Relaxed structures: Im-3m Ta(100) on Pnma Ni2Si(001)

10 cells of Ta(100) on 6 of Ni2Si(001), with [02-1] along [010]; the film is strained by +0.4% and +0.1% in the plane and −0.2% along its normal. The learned potential PET-MAD placed the film on the substrate, for up to three pairs of terminations. DFT then relaxed up to 6 Å on each side of the interface, with the rest of the substrate held and the rest of the film rigid, and the same atoms of each slab alone.

The interface (Ni96Si48Ta70), relaxed in r2SCAN+rVV10:
214
Lattice="7.396 0 0 0 14.7385 0 0 0 38.4" pbc="T T F"
Ni 0.925 1.605 7.156
Ni 4.623 1.605 7.156
Ni 0.925 6.518 7.156
Ni 4.623 6.518 7.156
Ni 0.925 11.431 7.156
Ni 4.623 11.431 7.156
Si 0.925 3.96 7.366
Si 4.623 3.96 7.366
Si 0.925 8.873 7.366
Si 4.623 8.873 7.366
Si 0.925 13.786 7.366
Si 4.623 13.786 7.366
Ni 2.772 0.251 8.095
Ni 6.47 0.251 8.095
Ni 2.772 5.164 8.095
Ni 6.47 5.164 8.095
Ni 2.772 10.076 8.095
Ni 6.47 10.076 8.095
Ni 2.773 2.745 8.459
Ni 6.471 2.745 8.459
Ni 2.773 7.658 8.459
Ni 6.471 7.658 8.459
Ni 2.773 12.57 8.459
Ni 6.471 12.57 8.459
Si 0.926 1.534 9.325
Si 4.624 1.534 9.325
Si 0.926 6.447 9.325
Si 4.624 6.447 9.325
Si 0.926 11.36 9.325
Si 4.624 11.36 9.325
Ni 0.924 4.099 9.665
Ni 4.622 4.099 9.665
Ni 0.924 9.011 9.665
Ni 4.622 9.011 9.665
Ni 0.924 13.924 9.665
Ni 4.622 13.924 9.665
Ni 2.775 0.856 10.497
Ni 6.473 0.856 10.497
Ni 2.775 5.769 10.497
Ni 6.473 5.769 10.497
Ni 2.775 10.681 10.497
Ni 6.473 10.681 10.497
Si 2.775 3.449 10.827
Si 6.473 3.449 10.827
Si 2.775 8.362 10.827
Si 6.473 8.362 10.827
Si 2.775 13.275 10.827
Si 6.473 13.275 10.827
Ni 0.925 2.253 11.55
Ni 4.623 2.253 11.55
Ni 0.925 7.166 11.55
Ni 4.623 7.166 11.55
Ni 0.925 12.079 11.55
Ni 4.623 12.079 11.55
Ni 0.924 4.702 12.112
Ni 4.622 4.702 12.112
Ni 0.924 9.615 12.112
Ni 4.622 9.615 12.112
Ni 0.924 14.528 12.112
Ni 4.622 14.528 12.112
Si 2.773 1.026 12.758
Si 6.471 1.026 12.758
Si 2.773 5.939 12.758
Si 6.471 5.939 12.758
Si 2.773 10.852 12.758
Si 6.471 10.852 12.758
Ni 2.773 3.296 13.139
Ni 6.471 3.296 13.139
Ni 2.773 8.209 13.139
Ni 6.471 8.209 13.139
Ni 2.773 13.122 13.139
Ni 6.471 13.122 13.139
Ni 0.924 1.616 13.976
Ni 4.622 1.616 13.976
Ni 0.924 6.529 13.976
Ni 4.622 6.529 13.976
Ni 0.924 11.442 13.976
Ni 4.622 11.442 13.976
Si 0.924 3.886 14.356
Si 4.622 3.886 14.356
Si 0.924 8.799 14.356
Si 4.622 8.799 14.356
Si 0.924 13.712 14.356
Si 4.622 13.712 14.356
Ni 6.462 10.018 14.931
Ni 2.784 0.221 15.005
Ni 6.459 0.208 14.959
Ni 2.765 5.117 14.987
Ni 6.474 5.115 14.999
Ni 2.781 10.02 14.985
Ni 2.753 2.698 15.618
Ni 6.462 2.698 15.61
Ni 2.75 7.553 15.621
Ni 6.435 7.562 15.587
Ni 2.738 12.489 15.626
Ni 6.5 12.481 15.64
Si 0.946 11.042 16.143
Si 4.573 1.45 16.249
Si 4.619 11.248 16.238
Si 0.948 1.514 16.264
Si 0.878 6.305 16.268
Si 4.591 6.319 16.259
Ni 4.596 8.928 16.634
Ni 0.917 14.015 16.592
Ni 4.565 4.037 16.694
Ni 0.875 8.843 16.662
Ni 4.609 13.909 16.655
Ni 0.919 4.033 16.781
Ni 6.474 0.878 17.337
Ni 6.441 10.505 17.325
Ni 2.73 5.678 17.436
Ni 2.745 0.879 17.521
Ni 6.391 5.827 17.48
Ni 2.849 10.68 17.483
Si 6.405 3.459 17.899
Si 2.738 8.407 17.904
Si 2.749 13.244 17.88
Si 6.441 13.352 17.907
Si 6.405 8.283 17.984
Si 2.801 3.397 18.108
Ni 0.851 12.039 18.093
Ni 4.641 2.109 18.523
Ni 0.956 2.145 18.637
Ni 0.868 7.133 18.565
Ni 4.474 7.139 18.555
Ni 4.627 12.044 18.56
Ni 1.152 9.748 19.013
Ni 4.716 9.598 19.06
Ni 1.074 14.334 19.097
Ni 4.659 4.756 19.171
Ni 4.21 14.481 19.154
Si 6.621 11.008 19.442
Si 6.404 0.571 19.484
Ni 0.01 4.822 19.466
Si 2.195 5.497 19.567
Si 3.059 10.884 19.902
Ni 6.47 2.655 20.08
Si 2.551 0.969 20.233
Ni 2.584 7.98 20.199
Si 5.738 6.48 20.32
Ni 6.745 8.732 20.341
Ni 5.954 13.256 20.318
Ni 0.935 12.172 20.495
Ni 3.801 3.107 20.615
Ta 1.435 3.299 21.173
Ta 3.24 13.184 21.314
Ta 0.639 6.772 21.433
Ta 4.9 1.078 21.543
Ta 4.553 8.623 21.577
Ta 0.406 14.515 21.603
Ta 6.155 4.303 21.746
Ta 3.457 5.703 21.698
Ta 1.469 9.909 21.652
Ta 6.049 11.278 21.866
Ta 2.528 0.548 23.13
Ta 6.968 2.002 23.195
Ta 3.774 10.795 23.229
Ta 5.463 13.693 23.243
Ta 3.929 3.402 23.279
Ta 5.529 6.407 23.292
Ta 2.489 7.839 23.296
Ta 6.863 9.174 23.306
Ta 0.992 12.271 23.273
Ta 1.107 4.881 23.387
Ta 4.713 1.193 24.831
Ta 0.294 14.492 24.838
Ta 1.744 2.669 24.911
Ta 6.174 4.134 24.919
Ta 3.289 5.635 24.949
Ta 0.291 7.086 24.925
Ta 4.676 8.584 24.901
Ta 1.724 10.056 24.897
Ta 6.131 11.528 24.895
Ta 3.215 13.027 24.874
Ta 2.484 0.469 26.53
Ta 6.921 1.943 26.53
Ta 3.963 3.416 26.53
Ta 1.005 4.89 26.53
Ta 5.442 6.364 26.53
Ta 2.484 7.838 26.53
Ta 6.921 9.312 26.53
Ta 3.963 10.786 26.53
Ta 1.005 12.26 26.53
Ta 5.442 13.733 26.53
Ta 4.701 1.204 28.203
Ta 1.742 2.678 28.203
Ta 6.18 4.152 28.203
Ta 3.221 5.626 28.203
Ta 0.263 7.099 28.203
Ta 4.701 8.573 28.203
Ta 1.742 10.047 28.203
Ta 6.18 11.521 28.203
Ta 3.221 12.995 28.203
Ta 0.263 14.469 28.203
Ta 2.478 0.466 29.866
Ta 6.916 1.94 29.866
Ta 3.958 3.414 29.866
Ta 0.999 4.888 29.866
Ta 5.437 6.362 29.866
Ta 2.478 7.836 29.866
Ta 6.916 9.309 29.866
Ta 3.958 10.783 29.866
Ta 0.999 12.257 29.866
Ta 5.437 13.731 29.866
Ta 4.696 1.204 31.299
Ta 1.737 2.677 31.299
Ta 6.175 4.151 31.299
Ta 3.217 5.625 31.299
Ta 0.258 7.099 31.299
Ta 4.696 8.573 31.299
Ta 1.737 10.047 31.299
Ta 6.175 11.52 31.299
Ta 3.217 12.994 31.299
Ta 0.258 14.468 31.299

The strained slab of Im-3m Ta(100) alone (Ta70), relaxed in r2SCAN+rVV10:
70
Lattice="7.396 0 0 0 14.7385 0 0 0 23.04" pbc="T T F"
Ta 4.635 1.236 6.758
Ta 1.677 2.71 6.758
Ta 6.114 4.184 6.758
Ta 3.156 5.658 6.758
Ta 0.198 7.132 6.758
Ta 4.635 8.606 6.758
Ta 1.677 10.08 6.758
Ta 6.114 11.553 6.758
Ta 3.156 13.027 6.758
Ta 0.198 14.501 6.758
Ta 2.417 0.5 8.185
Ta 6.855 1.974 8.185
Ta 3.896 3.447 8.185
Ta 0.938 4.921 8.185
Ta 5.375 6.395 8.185
Ta 2.417 7.869 8.185
Ta 6.855 9.343 8.185
Ta 3.896 10.817 8.185
Ta 0.938 12.29 8.185
Ta 5.375 13.764 8.185
Ta 4.636 1.236 9.828
Ta 1.678 2.71 9.828
Ta 6.115 4.184 9.828
Ta 3.157 5.658 9.828
Ta 0.199 7.132 9.828
Ta 4.636 8.606 9.828
Ta 1.678 10.08 9.828
Ta 6.115 11.553 9.828
Ta 3.157 13.027 9.828
Ta 0.199 14.501 9.828
Ta 2.417 0.499 11.516
Ta 6.855 1.973 11.516
Ta 3.896 3.447 11.516
Ta 0.938 4.92 11.516
Ta 5.375 6.394 11.516
Ta 2.417 7.868 11.516
Ta 6.855 9.342 11.516
Ta 3.896 10.816 11.516
Ta 0.938 12.29 11.516
Ta 5.375 13.764 11.516
Ta 4.634 1.234 13.189
Ta 1.675 2.708 13.189
Ta 6.113 4.182 13.189
Ta 3.155 5.656 13.189
Ta 0.196 7.13 13.189
Ta 4.634 8.603 13.189
Ta 1.675 10.077 13.189
Ta 6.113 11.551 13.189
Ta 3.155 13.025 13.189
Ta 0.196 14.499 13.189
Ta 2.412 0.496 14.852
Ta 6.849 1.97 14.852
Ta 3.891 3.444 14.852
Ta 0.932 4.918 14.852
Ta 5.37 6.392 14.852
Ta 2.412 7.866 14.852
Ta 6.849 9.339 14.852
Ta 3.891 10.813 14.852
Ta 0.932 12.287 14.852
Ta 5.37 13.761 14.852
Ta 4.629 1.234 16.286
Ta 1.671 2.708 16.286
Ta 6.108 4.181 16.286
Ta 3.15 5.655 16.286
Ta 0.191 7.129 16.286
Ta 4.629 8.603 16.286
Ta 1.671 10.077 16.286
Ta 6.108 11.551 16.286
Ta 3.15 13.024 16.286
Ta 0.191 14.498 16.286

The interface (Ni96Si48Ta70), relaxed in r2SCAN+rVV10:
214
Lattice="7.396 0 0 0 14.7385 0 0 0 38.4" pbc="T T F"
Ni 0.923 4.707 7.102
Ni 4.621 4.707 7.102
Ni 0.923 9.62 7.102
Ni 4.621 9.62 7.102
Ni 0.923 14.533 7.102
Ni 4.621 14.533 7.102
Si 2.772 0.964 7.585
Si 6.47 0.964 7.585
Si 2.772 5.877 7.585
Si 6.47 5.877 7.585
Si 2.772 10.79 7.585
Si 6.47 10.79 7.585
Ni 2.771 3.278 7.965
Ni 6.469 3.278 7.965
Ni 2.771 8.191 7.965
Ni 6.469 8.191 7.965
Ni 2.771 13.104 7.965
Ni 6.469 13.104 7.965
Ni 0.923 1.688 8.759
Ni 4.621 1.688 8.759
Ni 0.923 6.601 8.759
Ni 4.621 6.601 8.759
Ni 0.923 11.514 8.759
Ni 4.621 11.514 8.759
Si 0.924 3.917 9.185
Si 4.622 3.917 9.185
Si 0.924 8.83 9.185
Si 4.622 8.83 9.185
Si 0.924 13.743 9.185
Si 4.622 13.743 9.185
Ni 2.771 0.258 9.873
Ni 6.469 0.258 9.873
Ni 2.771 5.171 9.873
Ni 6.469 5.171 9.873
Ni 2.771 10.084 9.873
Ni 6.469 10.084 9.873
Ni 2.772 2.707 10.426
Ni 6.47 2.707 10.426
Ni 2.772 7.62 10.426
Ni 6.47 7.62 10.426
Ni 2.772 12.533 10.426
Ni 6.47 12.533 10.426
Si 0.924 1.476 11.064
Si 4.622 1.476 11.064
Si 0.924 6.389 11.064
Si 4.622 6.389 11.064
Si 0.924 11.302 11.064
Si 4.622 11.302 11.064
Ni 0.923 4.104 11.458
Ni 4.621 4.104 11.458
Ni 0.923 9.017 11.458
Ni 4.621 9.017 11.458
Ni 0.923 13.93 11.458
Ni 4.621 13.93 11.458
Ni 2.773 0.84 12.291
Ni 6.471 0.84 12.291
Ni 2.773 5.753 12.291
Ni 6.471 5.753 12.291
Ni 2.773 10.666 12.291
Ni 6.471 10.666 12.291
Si 2.773 3.483 12.671
Si 6.471 3.483 12.671
Si 2.773 8.396 12.671
Si 6.471 8.396 12.671
Si 2.773 13.309 12.671
Si 6.471 13.309 12.671
Ni 0.924 2.246 13.318
Ni 4.622 2.246 13.318
Ni 0.924 7.159 13.318
Ni 4.622 7.159 13.318
Ni 0.924 12.072 13.318
Ni 4.622 12.072 13.318
Ni 0.924 4.702 13.925
Ni 4.622 4.702 13.925
Ni 0.924 9.615 13.925
Ni 4.622 9.615 13.925
Ni 0.924 14.528 13.925
Ni 4.622 14.528 13.925
Si 2.773 1.026 14.572
Si 6.471 1.026 14.572
Si 2.773 5.939 14.572
Si 6.471 5.939 14.572
Si 2.773 10.852 14.572
Si 6.471 10.852 14.572
Ni 2.749 3.27 14.938
Ni 2.815 8.161 14.898
Ni 6.441 8.17 14.887
Ni 6.459 3.268 14.958
Ni 2.769 13.166 14.996
Ni 6.485 13.153 14.95
Ni 0.923 1.574 15.813
Ni 4.609 1.559 15.829
Ni 0.893 6.526 15.776
Ni 4.63 11.54 15.752
Ni 4.622 6.376 15.928
Ni 0.964 11.35 15.897
Si 0.942 8.787 15.985
Si 4.599 3.873 16.117
Si 0.877 3.817 16.171
Si 4.631 8.655 16.178
Si 0.939 13.654 16.28
Si 4.63 13.767 16.278
Ni 2.933 10.025 16.684
Ni 6.368 10.004 16.692
Ni 6.509 0.2 16.842
Ni 2.614 5.133 16.754
Ni 6.513 5.123 16.907
Ni 2.712 0.223 17.016
Ni 2.771 7.572 17.315
Ni 6.496 7.581 17.284
Ni 6.568 12.399 17.295
Ni 2.804 2.702 17.393
Ni 6.342 2.719 17.536
Ni 2.847 12.525 17.473
Ni 0.988 9.32 18.047
Si 4.713 11.263 18.011
Si 4.612 1.242 18.111
Si 0.929 1.506 18.117
Si 0.831 6.39 18.094
Ni 4.375 4.498 18.23
Ni 0.92 4.139 18.439
Si 0.958 11.555 18.447
Ni 4.673 8.924 18.514
Si 4.789 6.627 18.558
Ni 5.011 13.614 18.722
Ni 0.742 13.833 18.739
Ni 2.893 10.532 19.065
Ni 6.524 10.497 19.116
Ni 6.49 0.87 19.26
Si 6.306 4.458 19.298
Ni 2.647 6.006 19.3
Si 6.871 8.264 19.358
Si 2.524 8.352 19.432
Si 2.917 13.876 19.356
Ni 2.808 1.341 19.496
Si 2.71 3.716 19.622
Ni 4.938 2.76 19.929
Ni 0.703 2.333 20.338
Ni 4.802 11.314 20.401
Ni 0.942 9.704 20.486
Ni 2.002 12.185 20.5
Si 6.463 13.776 20.505
Ni 6.385 6.454 20.559
Ni 4.136 7.57 20.69
Ta 4.247 5.158 21.3
Ta 1.357 14.673 21.493
Ta 1.447 7.162 21.569
Ta 5.925 8.97 21.626
Ta 5.815 1.345 21.694
Ta 7.392 4.293 21.677
Ta 3.036 10.092 21.701
Ta 7.242 11.642 21.667
Ta 4.191 13.259 21.68
Ta 2.961 2.548 21.831
Ta 6.563 6.512 23.238
Ta 0.655 2.075 23.343
Ta 5.173 3.519 23.348
Ta 2.159 4.989 23.314
Ta 3.652 7.837 23.287
Ta 0.733 9.399 23.305
Ta 2.103 12.383 23.317
Ta 6.59 13.885 23.284
Ta 3.583 0.528 23.448
Ta 5.086 10.965 23.355
Ta 7.343 4.298 24.934
Ta 4.38 5.726 24.949
Ta 1.41 7.199 24.935
Ta 5.859 8.677 24.917
Ta 2.89 10.141 24.929
Ta 7.336 11.631 24.93
Ta 5.869 1.323 24.978
Ta 2.883 2.798 24.98
Ta 4.361 13.104 24.96
Ta 1.375 14.577 24.992
Ta 3.634 0.58 26.581
Ta 0.675 2.054 26.581
Ta 5.113 3.528 26.581
Ta 2.154 5.002 26.581
Ta 6.592 6.475 26.581
Ta 3.634 7.949 26.581
Ta 0.675 9.423 26.581
Ta 5.113 10.897 26.581
Ta 2.154 12.371 26.581
Ta 6.592 13.845 26.581
Ta 5.85 1.315 28.254
Ta 2.892 2.789 28.254
Ta 7.33 4.263 28.254
Ta 4.371 5.737 28.254
Ta 1.413 7.211 28.254
Ta 5.85 8.684 28.254
Ta 2.892 10.158 28.254
Ta 7.33 11.632 28.254
Ta 4.371 13.106 28.254
Ta 1.413 14.58 28.254
Ta 3.628 0.577 29.918
Ta 0.67 2.051 29.918
Ta 5.107 3.525 29.918
Ta 2.149 4.999 29.918
Ta 6.587 6.473 29.918
Ta 3.628 7.947 29.918
Ta 0.67 9.421 29.918
Ta 5.107 10.894 29.918
Ta 2.149 12.368 29.918
Ta 6.587 13.842 29.918
Ta 5.846 1.315 31.351
Ta 2.887 2.788 31.351
Ta 7.325 4.262 31.351
Ta 4.366 5.736 31.351
Ta 1.408 7.21 31.351
Ta 5.846 8.684 31.351
Ta 2.887 10.158 31.351
Ta 7.325 11.632 31.351
Ta 4.366 13.105 31.351
Ta 1.408 14.579 31.351

The interface (Ni96Si48Ta70), relaxed in r2SCAN+rVV10:
214
Lattice="7.396 0 0 0 14.7385 0 0 0 38.4" pbc="T T F"
Ni 2.774 0.114 7.134
Ni 6.472 0.114 7.134
Ni 2.774 5.027 7.134
Ni 6.472 5.027 7.134
Ni 2.774 9.939 7.134
Ni 6.472 9.939 7.134
Ni 2.772 2.608 7.593
Ni 6.471 2.608 7.593
Ni 2.772 7.521 7.593
Ni 6.471 7.521 7.593
Ni 2.772 12.434 7.593
Ni 6.471 12.434 7.593
Si 0.924 1.34 7.908
Si 4.622 1.34 7.908
Si 0.924 6.253 7.908
Si 4.622 6.253 7.908
Si 0.924 11.165 7.908
Si 4.622 11.165 7.908
Ni 0.924 4.005 8.453
Ni 4.622 4.005 8.453
Ni 0.924 8.918 8.453
Ni 4.622 8.918 8.453
Ni 0.924 13.831 8.453
Ni 4.622 13.831 8.453
Ni 2.773 0.775 9.387
Ni 6.471 0.775 9.387
Ni 2.773 5.688 9.387
Ni 6.471 5.688 9.387
Ni 2.773 10.601 9.387
Ni 6.471 10.601 9.387
Si 2.775 3.423 9.699
Si 6.473 3.423 9.699
Si 2.775 8.336 9.699
Si 6.473 8.336 9.699
Si 2.775 13.249 9.699
Si 6.473 13.249 9.699
Ni 0.925 2.183 10.35
Ni 4.623 2.183 10.35
Ni 0.925 7.096 10.35
Ni 4.623 7.096 10.35
Ni 0.925 12.009 10.35
Ni 4.623 12.009 10.35
Ni 0.923 4.636 10.938
Ni 4.621 4.636 10.938
Ni 0.923 9.549 10.938
Ni 4.621 9.549 10.938
Ni 0.923 14.462 10.938
Ni 4.621 14.462 10.938
Si 2.774 0.967 11.616
Si 6.472 0.967 11.616
Si 2.774 5.88 11.616
Si 6.472 5.88 11.616
Si 2.774 10.793 11.616
Si 6.472 10.793 11.616
Ni 2.773 3.257 11.98
Ni 6.471 3.257 11.98
Ni 2.773 8.17 11.98
Ni 6.471 8.17 11.98
Ni 2.773 13.083 11.98
Ni 6.471 13.083 11.98
Ni 0.924 1.616 12.81
Ni 4.622 1.616 12.81
Ni 0.924 6.529 12.81
Ni 4.622 6.529 12.81
Ni 0.924 11.442 12.81
Ni 4.622 11.442 12.81
Si 0.924 3.886 13.19
Si 4.622 3.886 13.19
Si 0.924 8.799 13.19
Si 4.622 8.799 13.19
Si 0.924 13.712 13.19
Si 4.622 13.712 13.19
Ni 2.773 0.21 13.837
Ni 6.471 0.21 13.837
Ni 2.773 5.123 13.837
Ni 6.471 5.123 13.837
Ni 2.773 10.036 13.837
Ni 6.471 10.036 13.837
Ni 2.773 2.667 14.444
Ni 6.471 2.667 14.444
Ni 2.773 7.58 14.444
Ni 6.471 7.58 14.444
Ni 2.773 12.493 14.444
Ni 6.471 12.493 14.444
Si 0.926 1.36 15.055
Si 4.619 1.375 15.055
Si 0.905 6.313 15.057
Si 4.579 6.367 15.091
Si 4.646 11.206 15.088
Si 0.97 11.288 15.1
Ni 4.653 13.856 15.437
Ni 0.958 4.068 15.471
Ni 4.543 4.105 15.481
Ni 4.603 8.945 15.471
Ni 0.953 9.038 15.48
Ni 0.918 13.828 15.482
Ni 6.46 0.736 16.282
Ni 2.781 0.854 16.315
Ni 2.728 5.728 16.301
Ni 6.38 5.848 16.301
Ni 6.586 10.723 16.331
Ni 2.8 10.672 16.383
Si 6.439 3.553 16.627
Si 6.496 8.37 16.671
Si 2.812 13.304 16.691
Si 2.75 8.435 16.79
Si 6.497 13.257 16.853
Si 2.733 3.517 16.966
Ni 0.833 2.203 17.201
Ni 4.653 2.27 17.184
Ni 0.917 7.153 17.208
Ni 4.648 12.034 17.27
Ni 4.502 7.126 17.419
Ni 0.999 12.057 17.475
Ni 4.903 9.66 17.768
Ni 4.595 14.449 17.821
Ni 1.025 14.517 17.837
Ni 0.591 4.833 17.877
Ni 1.016 9.65 18.067
Si 5.725 5.394 18.439
Si 6.609 0.934 18.535
Si 2.545 5.626 18.546
Si 2.644 1.237 18.59
Si 6.631 11.032 18.657
Si 3.238 10.852 18.767
Ni 6.511 7.652 18.916
Ni 6.562 3.222 18.981
Ni 2.765 13.109 19.024
Ni 4.102 3.847 19.111
Ni 2.263 7.815 19.106
Ni 1.645 3.166 19.259
Ni 4.675 1.433 19.4
Si 4.38 8.375 19.453
Ni 5.415 12.819 19.506
Si 0.252 13.257 19.556
Ni 4.13 6.29 19.979
Ni 1.553 11.266 20.12
Ni 0.912 0.895 20.173
Ni 5.161 10.278 20.221
Si 0.605 8.892 20.284
Ni 6.786 5.578 20.402
Si 3.777 14.45 20.47
Si 2.622 4.43 20.744
Si 5.445 2.758 20.847
Ta 6.08 0.252 21.484
Ta 1.559 6.581 21.472
Ta 2.942 9.349 21.463
Ta 3.078 1.996 21.57
Ta 0.335 3.443 21.607
Ta 5.952 7.847 21.588
Ta 7.106 11.002 21.635
Ta 4.191 12.173 21.605
Ta 1.544 13.629 21.709
Ta 4.789 4.932 21.929
Ta 0.846 1.188 23.247
Ta 3.785 7.172 23.234
Ta 0.749 8.633 23.159
Ta 5.117 10.041 23.249
Ta 3.766 14.469 23.244
Ta 2.378 4.21 23.344
Ta 2.126 11.464 23.282
Ta 6.627 13.018 23.349
Ta 5.353 2.612 23.381
Ta 6.895 5.692 23.36
Ta 5.992 0.452 24.933
Ta 3.041 1.926 24.936
Ta 0.136 3.414 24.93
Ta 4.555 4.923 24.95
Ta 1.581 6.425 24.91
Ta 5.976 7.87 24.893
Ta 2.984 9.319 24.872
Ta 7.392 10.787 24.903
Ta 4.432 12.244 24.925
Ta 1.537 13.755 24.915
Ta 0.803 1.218 26.558
Ta 5.24 2.691 26.558
Ta 2.282 4.165 26.558
Ta 6.72 5.639 26.558
Ta 3.761 7.113 26.558
Ta 0.803 8.587 26.558
Ta 5.24 10.061 26.558
Ta 2.282 11.535 26.558
Ta 6.72 13.008 26.558
Ta 3.761 14.482 26.558
Ta 5.978 0.479 28.231
Ta 3.02 1.953 28.231
Ta 0.061 3.427 28.231
Ta 4.499 4.901 28.231
Ta 1.54 6.374 28.231
Ta 5.978 7.848 28.231
Ta 3.02 9.322 28.231
Ta 0.061 10.796 28.231
Ta 4.499 12.27 28.231
Ta 1.54 13.744 28.231
Ta 0.797 1.215 29.895
Ta 5.235 2.689 29.895
Ta 2.277 4.163 29.895
Ta 6.714 5.637 29.895
Ta 3.756 7.111 29.895
Ta 0.797 8.584 29.895
Ta 5.235 10.058 29.895
Ta 2.277 11.532 29.895
Ta 6.714 13.006 29.895
Ta 3.756 14.48 29.895
Ta 5.973 0.479 31.328
Ta 3.015 1.952 31.328
Ta 0.056 3.426 31.328
Ta 4.494 4.9 31.328
Ta 1.536 6.374 31.328
Ta 5.973 7.848 31.328
Ta 3.015 9.322 31.328
Ta 0.056 10.795 31.328
Ta 4.494 12.269 31.328
Ta 1.536 13.743 31.328
